Relaxed structures: Pn-3m Cu2O(110) on Pm-3m CsBr(110)

3 cells of Cu2O(110) on 3 of CsBr(110), with [1-11] along [1-11]; the film is strained by +0.7% and +0.7% in the plane and −1.2% along its normal. The learned potential PET-MAD placed the film on the substrate, for up to three pairs of terminations. DFT then relaxed up to 6 Å on each side of the interface, with the rest of the substrate held and the rest of the film rigid, and the same atoms of each slab alone.

The interface (18 Br, 18 Cs, 96 Cu and 48 O atoms), relaxed in r2SCAN+rVV10:
180
Lattice="4.2709 6.04 0 -8.5418 6.04 0 0 0 53.76" pbc="T T F"
Cs -4.271 3.019 7.146
Cs 0 3.019 7.146
Br -6.407 6.035 7.132
Br -2.136 6.035 7.132
Br 2.135 6.035 7.132
Cs -4.271 9.059 7.146
Br -2.144 3.018 10.15
Br 2.127 3.018 10.15
Br -2.144 9.058 10.15
Cs -8.531 6.049 10.156
Cs -4.26 6.049 10.156
Cs 0.011 6.049 10.156
Cs -4.271 3.02 13.185
Cs 0 3.02 13.185
Br -6.406 6.04 13.185
Br -2.135 6.04 13.185
Br 2.135 6.04 13.185
Cs -4.271 9.06 13.185
Cs 0 0 16.206
Br -2.135 3.02 16.206
Br 2.135 3.02 16.206
Cs -4.271 6.04 16.206
Cs 0 6.04 16.206
Br -2.135 9.06 16.206
Cs -4.298 9.04 19.137
Cs -0.06 3.099 19.204
Br -6.372 6.058 19.241
Br 2.146 6.054 19.18
Br -2.172 6.026 19.341
Cs 0.001 9.019 19.271
Cs 0.109 0.175 22.11
Br 2.104 3.361 22.094
Br -2.345 9.021 22.102
Br -2.2 2.797 22.304
Cs -4.259 5.825 22.712
Cs -0.266 6.08 22.741
Cu -2.897 9.738 24.222
Cu -5.806 9.184 24.27
Cu -1.641 1.784 24.715
O 1.647 6.176 25.1
O -4.127 4.325 25.216
O -1.691 7.204 25.177
O -0.6 3.343 25.272
O -3.376 11.261 25.254
Cu 3.347 5.513 25.387
Cu -0.783 8.793 25.379
Cu -2.354 3.969 25.535
Cu 0.808 4.541 25.543
Cu -6.485 6.614 25.59
Cu -3.414 7.677 25.557
O -5.245 7.979 25.59
Cu -0.127 2.324 26.738
Cu -1.433 6.24 26.706
Cu 1.249 7.099 26.691
Cu -4.417 5.226 26.766
Cu -2.943 10.283 26.784
Cu -5.751 9.198 26.891
O 0.27 1.234 28.182
Cu -2.252 3.69 28.222
Cu 0.597 4.75 28.247
O -1.188 5.203 28.224
O 0.999 8.187 28.183
Cu -0.764 8.719 28.237
O -2.538 9.229 28.247
O 2.386 4.298 28.286
Cu 3.476 5.776 28.25
O -4.727 6.264 28.264
Cu -6.506 6.749 28.278
Cu -3.621 7.739 28.303
Cu -0.082 2.197 29.707
Cu -4.353 5.216 29.704
Cu -1.506 6.223 29.707
Cu 1.341 7.23 29.704
Cu -5.777 9.243 29.704
Cu -2.93 10.25 29.707
O -0.445 3.22 31.187
Cu -2.221 3.704 31.186
O -3.994 4.194 31.187
Cu 0.627 4.714 31.187
Cu 3.474 5.717 31.186
O 1.701 6.207 31.187
Cu -6.491 6.727 31.187
O -1.869 7.247 31.187
Cu -3.644 7.73 31.186
O -5.417 8.22 31.187
Cu -0.796 8.741 31.187
O -3.292 11.273 31.187
Cu -0.083 2.196 32.667
Cu -4.353 5.217 32.669
Cu -1.506 6.223 32.667
Cu 1.341 7.23 32.669
Cu -5.777 9.243 32.669
Cu -2.93 10.25 32.667
O 0.277 1.174 34.15
Cu -2.22 3.707 34.149
Cu 0.627 4.71 34.149
O -1.146 5.2 34.15
Cu 3.474 5.721 34.149
Cu -6.491 6.723 34.149
Cu -3.644 7.734 34.149
Cu -0.797 8.737 34.149
O -2.57 9.227 34.15
O 2.402 4.226 34.15
O -4.716 6.24 34.15
O 0.979 8.253 34.15
Cu -0.082 2.197 35.632
Cu -4.353 5.216 35.63
Cu -1.506 6.223 35.632
Cu 1.341 7.23 35.63
Cu -5.777 9.243 35.63
Cu -2.93 10.25 35.632
O -0.445 3.22 37.113
Cu -2.221 3.704 37.111
O -3.994 4.194 37.112
Cu 0.627 4.714 37.112
Cu 3.474 5.717 37.111
O 1.701 6.207 37.112
Cu -6.491 6.727 37.112
O -1.869 7.247 37.113
Cu -3.644 7.73 37.111
O -5.417 8.22 37.112
Cu -0.796 8.741 37.112
O -3.292 11.273 37.113
Cu -0.083 2.196 38.593
Cu -4.353 5.217 38.595
Cu -1.506 6.223 38.593
Cu 1.341 7.23 38.595
Cu -5.777 9.243 38.595
Cu -2.93 10.25 38.593
O 0.277 1.174 40.075
Cu -2.22 3.707 40.075
O 2.402 4.226 40.076
Cu 0.627 4.71 40.074
O -1.146 5.2 40.075
Cu 3.474 5.721 40.075
O -4.716 6.24 40.076
Cu -6.491 6.723 40.074
Cu -3.644 7.734 40.075
O 0.979 8.253 40.076
Cu -0.797 8.737 40.074
O -2.57 9.227 40.075
Cu -0.082 2.197 41.558
Cu -4.353 5.216 41.556
Cu -1.506 6.223 41.558
Cu 1.341 7.23 41.556
Cu -5.777 9.243 41.556
Cu -2.93 10.25 41.558
O -0.458 3.26 42.986
Cu -2.229 3.774 43.018
Cu 0.598 4.771 43.021
Cu 3.465 5.787 43.018
Cu -6.521 6.784 43.021
O -1.882 7.286 42.986
Cu -3.653 7.8 43.018
Cu -0.826 8.798 43.021
O -3.305 11.313 42.986
O -4.011 4.249 43.067
O 1.683 6.262 43.067
O -5.435 8.275 43.067
Cu -0.035 2.069 44.339
Cu -1.459 6.096 44.339
Cu -2.882 10.123 44.339
Cu -4.388 5.307 44.546
Cu 1.306 7.32 44.546
Cu -5.812 9.333 44.546
Cu -2.37 3.853 45.85
Cu 0.637 4.91 45.85
Cu 3.325 5.866 45.85
Cu -6.481 6.923 45.85
Cu -3.794 7.88 45.85
Cu -0.787 8.936 45.85
O 0.251 1.227 45.999
O 2.348 4.354 45.973
O -1.173 5.254 45.999
O -4.77 6.367 45.973
O 0.925 8.381 45.973
O -2.597 9.28 45.999
Cu -0.35 2.9 46.635
Cu -1.774 6.927 46.635
Cu -3.197 10.953 46.635

The strained slab of Pn-3m Cu2O(110) alone (96 Cu and 48 O atoms), relaxed in r2SCAN+rVV10:
144
Lattice="4.2709 6.04 0 -8.5418 6.04 0 0 0 35.84" pbc="T T F"
Cu -2.799 9.666 6.982
Cu -1.648 1.774 7.144
Cu 2.095 3.244 7.14
O 1.554 6.26 7.332
Cu 0.406 4.834 7.42
O -1.751 6.972 7.381
O -0.725 3.394 7.467
O -4.312 4.131 7.534
Cu 3.218 5.49 7.564
Cu -3.483 7.465 7.609
Cu -0.835 8.534 7.58
O -3.507 11.296 7.595
Cu -2.512 3.954 7.715
Cu -6.544 6.616 7.773
O -5.262 7.94 7.752
Cu -0.067 2.457 8.973
Cu -4.528 5.109 9.045
Cu -1.487 6.162 8.987
Cu 1.144 7.063 9.001
Cu -3.087 10.46 9.247
Cu -5.535 9.02 9.303
O 0.258 1.302 10.403
Cu -2.249 3.683 10.487
O 2.436 4.282 10.518
Cu 0.643 4.729 10.506
O -1.151 5.172 10.515
Cu 3.48 5.812 10.487
O -4.744 6.227 10.504
Cu -6.525 6.751 10.512
Cu -3.631 7.698 10.549
O 0.971 8.201 10.464
Cu -0.799 8.711 10.514
O -2.571 9.206 10.527
Cu -0.085 2.2 11.97
Cu -4.356 5.22 11.968
Cu -1.508 6.226 11.97
Cu 1.339 7.233 11.968
Cu -5.78 9.246 11.968
Cu -2.932 10.253 11.97
Cu -2.223 3.707 13.45
Cu 3.472 5.72 13.45
Cu -3.647 7.733 13.45
O -0.448 3.223 13.451
O -3.996 4.197 13.451
Cu 0.625 4.717 13.45
O 1.698 6.21 13.451
Cu -6.493 6.73 13.45
O -1.871 7.25 13.451
O -5.42 8.223 13.451
Cu -0.799 8.744 13.45
O -3.295 11.276 13.451
Cu -0.085 2.2 14.931
Cu -4.356 5.22 14.933
Cu -1.509 6.226 14.931
Cu 1.339 7.233 14.933
Cu -5.779 9.246 14.933
Cu -2.932 10.253 14.931
O 0.275 1.177 16.413
Cu -2.222 3.71 16.413
O 2.4 4.229 16.414
Cu 0.624 4.713 16.412
O -1.149 5.203 16.413
Cu 3.472 5.724 16.413
O -4.718 6.243 16.414
Cu -6.494 6.726 16.412
Cu -3.646 7.737 16.413
O 0.976 8.256 16.414
Cu -0.799 8.74 16.412
O -2.572 9.23 16.413
Cu -0.085 2.2 17.896
Cu -4.356 5.22 17.894
Cu -1.508 6.226 17.896
Cu 1.339 7.233 17.894
Cu -5.78 9.246 17.894
Cu -2.932 10.253 17.896
O -0.448 3.223 19.377
Cu -2.223 3.707 19.375
O -3.996 4.197 19.376
Cu 0.625 4.717 19.376
Cu 3.472 5.72 19.375
O 1.698 6.21 19.376
Cu -6.493 6.73 19.376
O -1.871 7.25 19.377
Cu -3.647 7.733 19.375
O -5.42 8.223 19.376
Cu -0.799 8.744 19.376
O -3.295 11.276 19.377
Cu -0.085 2.2 20.857
Cu -4.356 5.22 20.859
Cu -1.509 6.226 20.857
Cu 1.339 7.233 20.859
Cu -5.779 9.246 20.859
Cu -2.932 10.253 20.857
O 0.275 1.177 22.339
Cu -2.222 3.71 22.339
O 2.4 4.229 22.339
Cu 0.624 4.713 22.338
O -1.149 5.203 22.339
Cu 3.472 5.724 22.339
O -4.718 6.243 22.339
Cu -6.494 6.726 22.338
Cu -3.646 7.737 22.339
O 0.976 8.256 22.339
Cu -0.799 8.74 22.338
O -2.572 9.23 22.339
Cu -0.085 2.2 23.821
Cu -4.356 5.22 23.819
Cu -1.508 6.226 23.821
Cu 1.339 7.233 23.819
Cu -5.78 9.246 23.819
Cu -2.932 10.253 23.821
O -0.46 3.263 25.25
Cu -2.232 3.777 25.282
O -4.014 4.252 25.331
Cu 0.595 4.774 25.285
Cu 3.463 5.79 25.282
O 1.681 6.265 25.331
Cu -6.523 6.787 25.285
O -1.884 7.289 25.25
Cu -3.655 7.803 25.282
O -5.437 8.278 25.331
Cu -0.829 8.801 25.285
O -3.308 11.316 25.25
Cu -0.038 2.072 26.603
Cu -1.461 6.099 26.603
Cu -2.885 10.126 26.603
Cu -4.391 5.31 26.81
Cu 1.304 7.323 26.81
Cu -5.814 9.336 26.81
Cu -2.373 3.856 28.114
Cu 0.634 4.913 28.114
Cu 3.322 5.869 28.114
Cu -6.484 6.926 28.114
Cu -3.796 7.883 28.114
Cu -0.789 8.939 28.114
O 2.346 4.357 28.237
O -4.772 6.37 28.237
O 0.922 8.384 28.237
O 0.248 1.23 28.263
O -1.175 5.257 28.263
O -2.599 9.283 28.263
Cu -0.352 2.903 28.899
Cu -1.776 6.93 28.899
Cu -3.2 10.956 28.899
